Relaxed surfaces of In7Nb12C12Ta12 (R3m)

Miller indices refer to the conventional cell with roughly a = 3.1 Å, c = 227.7 Å. A slab's termination, or an adsorbate's site, needn't be the most stable one. Unless it was free, the lattice is the bulk crystal's, which may come from another functional.

A (0001) slab (12 C, 7 In, 12 Nb and 12 Ta atoms), relaxed in RPBE with the first 38 atoms held:
43
Lattice="3.1675 0 0 -1.5837 2.7431 0 0 0 88.9084" pbc="T T F"
C 0 0 11.11
Nb 1.584 0.914 12.329
In 0 1.829 14.805
Nb 1.584 0.914 17.268
C 0 0 18.516
Ta 0 1.829 19.735
Ta 1.584 0.914 22.225
C 0 0 23.444
Nb 0 1.829 24.692
In 1.584 0.914 27.154
Nb 0 1.829 29.616
C 0 0 30.864
Ta 1.584 0.914 32.083
Ta 0 1.829 34.573
C 0 0 35.791
Nb 1.584 0.914 37.038
In 0 1.829 39.5
Nb 1.584 0.914 41.966
C 0 0 43.215
Ta 0 1.829 44.42
Ta 1.584 0.914 46.947
C 0 1.829 48.179
Nb 0 0 49.389
In 1.584 0.914 51.868
Nb 0 0 54.33
C 0 1.829 55.579
Ta 1.584 0.914 56.798
Ta 0 0 59.288
C 0 1.829 60.507
Nb 1.584 0.914 61.755
In 0 0 64.217
Nb 1.584 0.914 66.679
C 0 1.829 67.927
Ta 0 0 69.146
Ta 1.584 0.914 71.636
C 0 1.829 72.855
Nb 0 0 74.102
In 1.584 0.914 76.566
In 1.584 0.914 7.344
Ta 0 1.829 9.92
Nb 0 0 79.052
C 0 1.829 80.291
Ta 1.584 0.914 81.436

A (0001) slab with CO added as an adsorbate (37 C, 21 In, 36 Nb, 1 O and 36 Ta atoms), relaxed in RPBE with the first 120 atoms held:
131
Lattice="0 5.4862 0 -4.7512 2.7431 0 0 0 88.9084" pbc="T T F"
In -1.584 0.914 6.094
In -3.167 3.657 6.094
In 0 3.657 6.094
Ta -3.167 1.829 8.67
Ta 0 1.829 8.67
Ta -1.584 4.572 8.67
C 0 0 9.86
C -1.584 2.743 9.86
C -3.167 5.486 9.86
Nb -1.584 0.914 11.079
Nb -3.167 3.657 11.079
Nb 0 3.657 11.079
In -3.167 1.829 13.555
In 0 1.829 13.555
In -1.584 4.572 13.555
Nb -1.584 0.914 16.018
Nb -3.167 3.657 16.018
Nb 0 3.657 16.018
C 0 0 17.266
C -1.584 2.743 17.266
C -3.167 5.486 17.266
Ta -3.167 1.829 18.485
Ta 0 1.829 18.485
Ta -1.584 4.572 18.485
Ta -1.584 0.914 20.975
Ta -3.167 3.657 20.975
Ta 0 3.657 20.975
C 0 0 22.194
C -1.584 2.743 22.194
C -3.167 5.486 22.194
Nb -3.167 1.829 23.442
Nb 0 1.829 23.442
Nb -1.584 4.572 23.442
In -1.584 0.914 25.904
In -3.167 3.657 25.904
In 0 3.657 25.904
Nb -3.167 1.829 28.366
Nb 0 1.829 28.366
Nb -1.584 4.572 28.366
C 0 0 29.614
C -1.584 2.743 29.614
C -3.167 5.486 29.614
Ta -1.584 0.914 30.833
Ta -3.167 3.657 30.833
Ta 0 3.657 30.833
Ta -3.167 1.829 33.323
Ta 0 1.829 33.323
Ta -1.584 4.572 33.323
C 0 0 34.541
C -1.584 2.743 34.541
C -3.167 5.486 34.541
Nb -1.584 0.914 35.788
Nb -3.167 3.657 35.788
Nb 0 3.657 35.788
In -3.167 1.829 38.25
In 0 1.829 38.25
In -1.584 4.572 38.25
Nb -1.584 0.914 40.716
Nb -3.167 3.657 40.716
Nb 0 3.657 40.716
C 0 0 41.965
C -1.584 2.743 41.965
C -3.167 5.486 41.965
Ta -3.167 1.829 43.17
Ta 0 1.829 43.17
Ta -1.584 4.572 43.17
Ta -1.584 0.914 45.697
Ta -3.167 3.657 45.697
Ta 0 3.657 45.697
C -3.167 1.829 46.929
C 0 1.829 46.929
C -1.584 4.572 46.929
Nb 0 0 48.139
Nb -1.584 2.743 48.139
Nb -3.167 5.486 48.139
In -1.584 0.914 50.618
In -3.167 3.657 50.618
In 0 3.657 50.618
Nb 0 0 53.08
Nb -1.584 2.743 53.08
Nb -3.167 5.486 53.08
C -3.167 1.829 54.329
C 0 1.829 54.329
C -1.584 4.572 54.329
Ta -1.584 0.914 55.548
Ta -3.167 3.657 55.548
Ta 0 3.657 55.548
Ta 0 0 58.038
Ta -1.584 2.743 58.038
Ta -3.167 5.486 58.038
C -3.167 1.829 59.257
C 0 1.829 59.257
C -1.584 4.572 59.257
Nb -1.584 0.914 60.505
Nb -3.167 3.657 60.505
Nb 0 3.657 60.505
In 0 0 62.967
In -1.584 2.743 62.967
In -3.167 5.486 62.967
Nb -1.584 0.914 65.429
Nb -3.167 3.657 65.429
Nb 0 3.657 65.429
C -3.167 1.829 66.677
C 0 1.829 66.677
C -1.584 4.572 66.677
Ta 0 0 67.896
Ta -1.584 2.743 67.896
Ta -3.167 5.486 67.896
Ta -1.584 0.914 70.386
Ta -3.167 3.657 70.386
Ta 0 3.657 70.386
C -3.167 1.829 71.605
C 0 1.829 71.605
C -1.584 4.572 71.605
Nb 0 0 72.852
Nb -1.584 2.743 72.852
Nb -3.167 5.486 72.852
In -1.584 0.914 75.316
In -3.167 3.657 75.316
In 0 3.657 75.316
Nb -4.749 2.744 77.749
Nb -1.592 2.749 77.799
Nb -3.166 5.476 77.799
C -0.016 1.806 79.015
C -3.195 7.313 79.015
C -1.577 4.576 79.064
Ta -0.021 3.692 80.223
Ta -1.564 6.365 80.223
Ta -3.285 3.59 80.269
C -4.602 2.829 81.596
O -0.895 4.97 82.093

A (0001) slab with CO added as an adsorbate (37 C, 21 In, 36 Nb, 1 O and 36 Ta atoms), relaxed in RPBE with the first 120 atoms held:
131
Lattice="0 5.4862 0 -4.7512 2.7431 0 0 0 88.9084" pbc="T T F"
In -1.584 0.914 6.094
In -3.167 3.657 6.094
In 0 3.657 6.094
Ta -3.167 1.829 8.67
Ta 0 1.829 8.67
Ta -1.584 4.572 8.67
C 0 0 9.86
C -1.584 2.743 9.86
C -3.167 5.486 9.86
Nb -1.584 0.914 11.079
Nb -3.167 3.657 11.079
Nb 0 3.657 11.079
In -3.167 1.829 13.555
In 0 1.829 13.555
In -1.584 4.572 13.555
Nb -1.584 0.914 16.018
Nb -3.167 3.657 16.018
Nb 0 3.657 16.018
C 0 0 17.266
C -1.584 2.743 17.266
C -3.167 5.486 17.266
Ta -3.167 1.829 18.485
Ta 0 1.829 18.485
Ta -1.584 4.572 18.485
Ta -1.584 0.914 20.975
Ta -3.167 3.657 20.975
Ta 0 3.657 20.975
C 0 0 22.194
C -1.584 2.743 22.194
C -3.167 5.486 22.194
Nb -3.167 1.829 23.442
Nb 0 1.829 23.442
Nb -1.584 4.572 23.442
In -1.584 0.914 25.904
In -3.167 3.657 25.904
In 0 3.657 25.904
Nb -3.167 1.829 28.366
Nb 0 1.829 28.366
Nb -1.584 4.572 28.366
C 0 0 29.614
C -1.584 2.743 29.614
C -3.167 5.486 29.614
Ta -1.584 0.914 30.833
Ta -3.167 3.657 30.833
Ta 0 3.657 30.833
Ta -3.167 1.829 33.323
Ta 0 1.829 33.323
Ta -1.584 4.572 33.323
C 0 0 34.541
C -1.584 2.743 34.541
C -3.167 5.486 34.541
Nb -1.584 0.914 35.788
Nb -3.167 3.657 35.788
Nb 0 3.657 35.788
In -3.167 1.829 38.25
In 0 1.829 38.25
In -1.584 4.572 38.25
Nb -1.584 0.914 40.716
Nb -3.167 3.657 40.716
Nb 0 3.657 40.716
C 0 0 41.965
C -1.584 2.743 41.965
C -3.167 5.486 41.965
Ta -3.167 1.829 43.17
Ta 0 1.829 43.17
Ta -1.584 4.572 43.17
Ta -1.584 0.914 45.697
Ta -3.167 3.657 45.697
Ta 0 3.657 45.697
C -3.167 1.829 46.929
C 0 1.829 46.929
C -1.584 4.572 46.929
Nb 0 0 48.139
Nb -1.584 2.743 48.139
Nb -3.167 5.486 48.139
In -1.584 0.914 50.618
In -3.167 3.657 50.618
In 0 3.657 50.618
Nb 0 0 53.08
Nb -1.584 2.743 53.08
Nb -3.167 5.486 53.08
C -3.167 1.829 54.329
C 0 1.829 54.329
C -1.584 4.572 54.329
Ta -1.584 0.914 55.548
Ta -3.167 3.657 55.548
Ta 0 3.657 55.548
Ta 0 0 58.038
Ta -1.584 2.743 58.038
Ta -3.167 5.486 58.038
C -3.167 1.829 59.257
C 0 1.829 59.257
C -1.584 4.572 59.257
Nb -1.584 0.914 60.505
Nb -3.167 3.657 60.505
Nb 0 3.657 60.505
In 0 0 62.967
In -1.584 2.743 62.967
In -3.167 5.486 62.967
Nb -1.584 0.914 65.429
Nb -3.167 3.657 65.429
Nb 0 3.657 65.429
C -3.167 1.829 66.677
C 0 1.829 66.677
C -1.584 4.572 66.677
Ta 0 0 67.896
Ta -1.584 2.743 67.896
Ta -3.167 5.486 67.896
Ta -1.584 0.914 70.386
Ta -3.167 3.657 70.386
Ta 0 3.657 70.386
C -3.167 1.829 71.605
C 0 1.829 71.605
C -1.584 4.572 71.605
Nb 0 0 72.852
Nb -1.584 2.743 72.852
Nb -3.167 5.486 72.852
In -1.584 0.914 75.316
In -3.167 3.657 75.316
In 0 3.657 75.316
Nb -0.011 0.006 77.794
Nb -1.584 2.732 77.793
Nb -3.158 5.492 77.793
C -3.17 1.83 79.023
C -4.749 4.574 79.025
C -1.584 4.569 79.025
Ta -1.586 0.916 80.233
Ta -3.168 3.657 80.171
Ta 0 3.658 80.171
C -1.622 0.937 82.357
O -1.642 0.948 83.521
